Relaxed crystal structures

Na2S4O6·2H2O (C2), relaxed in r2SCAN:
{"group": "C2", "cell": {"a": 14.514, "b": 6.331, "c": 5.42, "beta": 105.7}, "sites": [["Na", "4c", 0.2278, 0, 0.4784], ["H", "4c", 0.086, 0.6464, 0.258], ["H", "4c", 0.0975, 0.6559, 0.5519], ["S", "4c", 0.0234, 0.085, 0.8414], ["S", "4c", 0.1343, 0.3193, 0.9168], ["O", "4c", 0.0892, 0.5271, 0.8836], ["O", "4c", 0.1245, 0.7058, 0.4171], ["O", "4c", 0.1813, 0.2672, 0.7183], ["O", "4c", 0.193, 0.2801, 0.1767]]}

Na2Sc2Sb2O (I4/mmm), relaxed in r2SCAN:
{"group": "I4/mmm", "cell": {"a": 4.4, "c": 16.301}, "sites": [["Na", "4e", 0, 0, 0.1773], ["Sc", "4c", 0, 0.5, 0], ["Sb", "4e", 0, 0, 0.3752], ["O", "2a", 0, 0, 0]]}

NaSbTeO6 (Imma), relaxed in r2SCAN:
{"group": "Imma", "cell": {"a": 7.154, "b": 7.217, "c": 10.164}, "sites": [["Na", "4a", 0, 0, 0], ["Sb", "4c", 0.25, 0.25, 0.25], ["Te", "4b", 0, 0, 0.5], ["O", "4e", 0, 0.25, 0.1709], ["O", "4e", 0, 0.25, 0.568], ["O", "16j", 0.1967, 0.0513, 0.3785]]}
